Relaxed crystal structures

Ca2Mn2C3 (C2/m), relaxed in r2SCAN:
{"group": "C2/m", "cell": {"a": 10.015, "b": 3.558, "c": 5.55, "beta": 105.46}, "sites": [["Ca", "4i", 0.4003, 0, 0.1834], ["Mn", "4i", 0.1587, 0, 0.4103], ["C", "2c", 0, 0, 0.5], ["C", "4i", 0.3134, 0, 0.7002]]}

Ti6MnC6N (R-3), relaxed in r2SCAN:
{"group": "R-3", "cell": {"a": 8.018, "c": 7.424}, "sites": [["Mn", "3a", 0, 0, 0], ["Ti", "18f", 0.4285, 0.1427, 0.0007], ["N", "3b", 0, 0, 0.5], ["C", "18f", 0.2348, 0.1893, 0.8343]]}

Ti5Cr2C7 (P-1), relaxed in r2SCAN:
{"group": "P-1", "cell": {"a": 5.21, "b": 5.206, "c": 5.256, "alpha": 99.4, "beta": 99.45, "gamma": 99.53}, "sites": [["Ti", "1a", 0, 0, 0], ["Cr", "2i", 0.1475, 0.5695, 0.2914], ["Ti", "2i", 0.2829, 0.1436, 0.5727], ["Ti", "2i", 0.5716, 0.2859, 0.1436], ["C", "1h", 0.5, 0.5, 0.5], ["C", "2i", 0.6443, 0.0731, 0.7838], ["C", "2i", 0.7934, 0.6364, 0.0697], ["C", "2i", 0.0695, 0.7816, 0.6429]]}

Li2AlV3S8 (C2/m), relaxed in r2SCAN:
{"group": "C2/m", "cell": {"a": 11.717, "b": 6.798, "c": 6.161, "beta": 88.58}, "sites": [["Al", "2a", 0, 0, 0], ["V", "2b", 0, 0.5, 0], ["V", "4e", 0.25, 0.25, 0], ["Li", "4f", 0.25, 0.25, 0.5], ["S", "4i", 0.164, 0, 0.228], ["S", "4i", 0.6638, 0, 0.227], ["S", "8j", 0.4147, 0.2513, 0.2218]]}

Li2V3AlC28S8 (R-3), relaxed in r2SCAN:
{"group": "R-3", "cell": {"a": 6.529, "c": 41.491}, "sites": [["Al", "3a", 0, 0, 0], ["V", "9e", 0.5, 0, 0], ["S", "18f", 0.1672, 0.3342, 0.0347], ["S", "6c", 0, 0, 0.2992], ["Li", "6c", 0, 0, 0.0701], ["C", "18f", 0.2385, 0.1907, 0.1244], ["C", "18f", 0.7615, 0.8092, 0.1244], ["C", "18f", 0.4766, 0.3813, 0.1243], ["C", "18f", 0.5234, 0.6187, 0.1243], ["C", "6c", 0, 0, 0.209], ["C", "6c", 0, 0, 0.4575]]}

CaTi2C14S4 (P-1), relaxed in r2SCAN:
{"group": "P-1", "cell": {"a": 6.477, "b": 6.477, "c": 23.117, "alpha": 93.16, "beta": 90.79, "gamma": 120}, "sites": [["Ca", "1a", 0, 0, 0], ["Ca", "2i", 0.3421, 0.6711, 0], ["Ti", "2i", 0.0279, 0.6779, 0.1422], ["Ti", "2i", 0.2743, 0.9268, 0.8579], ["Ti", "2i", 0.3301, 0.3754, 0.1421], ["C", "2i", 0.0291, 0.0459, 0.6528], ["C", "2i", 0.0476, 0.2381, 0.5], ["C", "2i", 0.0661, 0.4302, 0.3468], ["C", "2i", 0.0767, 0.284, 0.6529], ["C", "2i", 0.0952, 0.4762, 0.5], ["C", "2i", 0.1137, 0.6684, 0.347], ["C", "2i", 0.172, 0.7602, 0.653], ["C", "2i", 0.1905, 0.9524, 0.5], ["C", "2i", 0.209, 0.1446, 0.3471], ["C", "2i", 0.2196, 0.9983, 0.6529], ["C", "2i", 0.2381, 0.1905, 0.5], ["C", "2i", 0.2566, 0.3826, 0.347], ["C", "2i", 0.3148, 0.4744, 0.6528], ["C", "2i", 0.3333, 0.6667, 0.5], ["C", "2i", 0.3519, 0.8589, 0.3472], ["C", "2i", 0.3624, 0.7125, 0.6529], ["C", "2i", 0.3809, 0.9048, 0.5], ["C", "2i", 0.3995, 0.097, 0.3472], ["C", "2i", 0.4577, 0.1887, 0.6528], ["C", "2i", 0.4762, 0.381, 0.5], ["C", "2i", 0.4947, 0.5732, 0.3471], ["S", "2i", 0.0145, 0.3566, 0.0741], ["S", "2i", 0.0376, 0.0482, 0.192], ["S", "2i", 0.3048, 0.61, 0.8081], ["S", "2i", 0.3171, 0.3112, 0.9248], ["S", "2i", 0.3466, 0.0207, 0.0752], ["S", "2i", 0.3802, 0.7324, 0.1919]]}

LiV4TlC42S8 (P1), relaxed in r2SCAN:
{"group": "P1", "cell": {"a": 6.517, "b": 6.519, "c": 19.429, "alpha": 88.68, "beta": 86.12, "gamma": 60.02}, "sites": [["Li", "1a", 0, 0, 0], ["V", "1a", 0.0528, 0.4771, 0.8476], ["V", "1a", 0.5157, 0.4895, 0.8475], ["V", "1a", 0.5266, 0.0309, 0.8471], ["V", "1a", 0.987, 0.0437, 0.8471], ["Tl", "1a", 0.095, 0.9699, 0.6628], ["C", "1a", 0.0241, 0.1875, 0.1152], ["C", "1a", 0.0311, 0.3855, 0.2964], ["C", "1a", 0.0393, 0.5835, 0.4784], ["C", "1a", 0.0718, 0.3781, 0.1147], ["C", "1a", 0.0787, 0.576, 0.2964], ["C", "1a", 0.0869, 0.774, 0.4782], ["C", "1a", 0.1672, 0.7582, 0.115], ["C", "1a", 0.174, 0.9569, 0.2964], ["C", "1a", 0.1822, 0.155, 0.4782], ["C", "1a", 0.2149, 0.9489, 0.1151], ["C", "1a", 0.2216, 0.1474, 0.2964], ["C", "1a", 0.2298, 0.3455, 0.4784], ["C", "1a", 0.3098, 0.33, 0.1146], ["C", "1a", 0.3168, 0.5283, 0.2964], ["C", "1a", 0.3251, 0.7263, 0.4782], ["C", "1a", 0.3578, 0.5201, 0.1146], ["C", "1a", 0.3644, 0.7188, 0.2964], ["C", "1a", 0.3727, 0.9169, 0.4783], ["C", "1a", 0.4531, 0.9014, 0.1147], ["C", "1a", 0.4597, 0.0998, 0.2964], ["C", "1a", 0.4679, 0.2978, 0.4784], ["C", "1a", 0.4998, 0.092, 0.1147], ["C", "1a", 0.5073, 0.2903, 0.2964], ["C", "1a", 0.5155, 0.4883, 0.4784], ["C", "1a", 0.5952, 0.4733, 0.1147], ["C", "1a", 0.6026, 0.6712, 0.2964], ["C", "1a", 0.6108, 0.8692, 0.4784], ["C", "1a", 0.6431, 0.6634, 0.1147], ["C", "1a", 0.6502, 0.8617, 0.2964], ["C", "1a", 0.6583, 0.0598, 0.4784], ["C", "1a", 0.7379, 0.0444, 0.1151], ["C", "1a", 0.7454, 0.2426, 0.2964], ["C", "1a", 0.7536, 0.4407, 0.4784], ["C", "1a", 0.7856, 0.2353, 0.1152], ["C", "1a", 0.793, 0.4331, 0.2964], ["C", "1a", 0.8012, 0.6312, 0.4784], ["C", "1a", 0.8811, 0.6154, 0.1147], ["C", "1a", 0.8883, 0.8141, 0.2964], ["C", "1a", 0.8964, 0.0121, 0.4782], ["C", "1a", 0.9286, 0.806, 0.1151], ["C", "1a", 0.9359, 0.0045, 0.2964], ["C", "1a", 0.944, 0.2026, 0.4782], ["S", "1a", 0.1666, 0.6835, 0.9187], ["S", "1a", 0.1777, 0.1731, 0.9239], ["S", "1a", 0.3631, 0.8457, 0.7819], ["S", "1a", 0.3769, 0.3351, 0.7672], ["S", "1a", 0.6611, 0.1871, 0.9283], ["S", "1a", 0.6796, 0.6738, 0.9122], ["S", "1a", 0.8642, 0.3502, 0.7707], ["S", "1a", 0.8749, 0.8323, 0.7763]]}

LiV4TlC42S8 (P3), relaxed in PBEsol:
{"group": "P3", "cell": {"a": 6.501, "c": 19.507}, "sites": [["V", "1a", 0, 0, 0], ["V", "3d", 0.4856, 0.5144, 0.0009], ["S", "3d", 0.1678, 0.3354, 0.0761], ["S", "1c", "2/3", "1/3", 0.0656], ["S", "3d", 0.8311, 0.6622, 0.9304], ["S", "1b", "1/3", "2/3", 0.9215], ["Li", "1a", 0, 0, 0.1523], ["Tl", "1a", 0, 0, 0.8193], ["C", "3d", 0.2385, 0.1908, 0.2661], ["C", "3d", 0.7615, 0.8092, 0.2661], ["C", "3d", 0.4766, 0.3813, 0.2658], ["C", "3d", 0.5234, 0.6187, 0.2658], ["C", "1b", "1/3", "2/3", 0.2657], ["C", "1c", "2/3", "1/3", 0.2658], ["C", "3d", 0.5714, 0.8571, 0.4528], ["C", "3d", 0.0952, 0.4762, 0.4528], ["C", "3d", 0.8095, 0.0476, 0.4528], ["C", "3d", 0.8571, 0.2857, 0.4528], ["C", "1a", 0, 0, 0.4528], ["C", "1c", "2/3", "1/3", 0.4528], ["C", "3d", 0.2382, 0.1905, 0.6403], ["C", "3d", 0.7618, 0.8095, 0.6404], ["C", "3d", 0.4763, 0.381, 0.6403], ["C", "3d", 0.5237, 0.619, 0.6403], ["C", "1b", "1/3", "2/3", 0.6403], ["C", "1c", "2/3", "1/3", 0.6403]]}

Ti6FeC7 (R-3), relaxed in r2SCAN:
{"group": "R-3", "cell": {"a": 8.025, "c": 7.44}, "sites": [["Fe", "3a", 0, 0, 0], ["Ti", "18f", 0.4277, 0.1424, 0.0003], ["C", "3b", 0, 0, 0.5], ["C", "18f", 0.2333, 0.1881, 0.8347]]}

LiV4TlC42S8 (P3), relaxed in r2SCAN:
{"group": "P3", "cell": {"a": 6.495, "c": 19.49}, "sites": [["V", "1a", 0, 0, 0], ["V", "3d", 0.5044, 0.4957, 0.0007], ["S", "3d", 0.1672, 0.3342, 0.075], ["S", "1c", "2/3", "1/3", 0.0767], ["S", "3d", 0.1675, 0.335, 0.9263], ["S", "1c", "2/3", "1/3", 0.9244], ["Li", "1a", 0, 0, 0.1521], ["Tl", "1a", 0, 0, 0.8118], ["C", "3d", 0.2385, 0.1907, 0.2687], ["C", "3d", 0.7615, 0.8092, 0.2687], ["C", "3d", 0.4766, 0.3813, 0.2684], ["C", "3d", 0.5234, 0.6187, 0.2683], ["C", "1b", "1/3", "2/3", 0.2682], ["C", "1c", "2/3", "1/3", 0.2685], ["C", "3d", 0.5714, 0.8571, 0.4492], ["C", "3d", 0.0952, 0.4762, 0.4492], ["C", "3d", 0.8095, 0.0476, 0.4492], ["C", "3d", 0.8571, 0.2857, 0.4492], ["C", "1a", 0, 0, 0.4491], ["C", "1c", "2/3", "1/3", 0.4492], ["C", "3d", 0.2381, 0.1905, 0.63], ["C", "3d", 0.7619, 0.8095, 0.63], ["C", "3d", 0.4762, 0.381, 0.6301], ["C", "3d", 0.5238, 0.619, 0.6301], ["C", "1b", "1/3", "2/3", 0.6302], ["C", "1c", "2/3", "1/3", 0.6301]]}

LiTiVC14S4 (P1), relaxed in r2SCAN:
{"group": "P1", "cell": {"a": 6.533, "b": 6.534, "c": 14.381, "alpha": 77.1, "beta": 77.02, "gamma": 60.03}, "sites": [["Li", "1a", 0, 0, 0], ["Li", "1a", 0.1445, 0.1451, 0.5731], ["Ti", "1a", 0.0784, 0.0698, 0.7873], ["Ti", "1a", 0.5884, 0.5807, 0.7854], ["V", "1a", 0.0934, 0.5612, 0.7876], ["V", "1a", 0.5648, 0.0911, 0.7875], ["C", "1a", 0.0035, 0.151, 0.4137], ["C", "1a", 0.0388, 0.4711, 0.1596], ["C", "1a", 0.0988, 0.6752, 0.4141], ["C", "1a", 0.1341, 0.9954, 0.16], ["C", "1a", 0.1465, 0.4373, 0.4136], ["C", "1a", 0.1819, 0.7568, 0.16], ["C", "1a", 0.242, 0.9602, 0.4137], ["C", "1a", 0.2768, 0.281, 0.1597], ["C", "1a", 0.2895, 0.7219, 0.4142], ["C", "1a", 0.3248, 0.0431, 0.1596], ["C", "1a", 0.3852, 0.2465, 0.4136], ["C", "1a", 0.4202, 0.5664, 0.1595], ["C", "1a", 0.4329, 0.008, 0.4137], ["C", "1a", 0.4669, 0.329, 0.1596], ["C", "1a", 0.5274, 0.5319, 0.4143], ["C", "1a", 0.5623, 0.8524, 0.1595], ["C", "1a", 0.5755, 0.2939, 0.4141], ["C", "1a", 0.6103, 0.6145, 0.1594], ["C", "1a", 0.6708, 0.8173, 0.4141], ["C", "1a", 0.7049, 0.1383, 0.16], ["C", "1a", 0.7175, 0.5799, 0.4142], ["C", "1a", 0.7526, 0.8999, 0.16], ["C", "1a", 0.8129, 0.1033, 0.4141], ["C", "1a", 0.8482, 0.4244, 0.1595], ["C", "1a", 0.8609, 0.8653, 0.414], ["C", "1a", 0.8956, 0.1861, 0.1601], ["C", "1a", 0.9558, 0.3896, 0.4136], ["C", "1a", 0.9911, 0.7091, 0.16], ["S", "1a", 0.2803, 0.2796, 0.6793], ["S", "1a", 0.2798, 0.7742, 0.6808], ["S", "1a", 0.3759, 0.8747, 0.8936], ["S", "1a", 0.3767, 0.3723, 0.8927], ["S", "1a", 0.7735, 0.2801, 0.6809], ["S", "1a", 0.7811, 0.7803, 0.6848], ["S", "1a", 0.8733, 0.8703, 0.8902], ["S", "1a", 0.876, 0.3751, 0.8934]]}
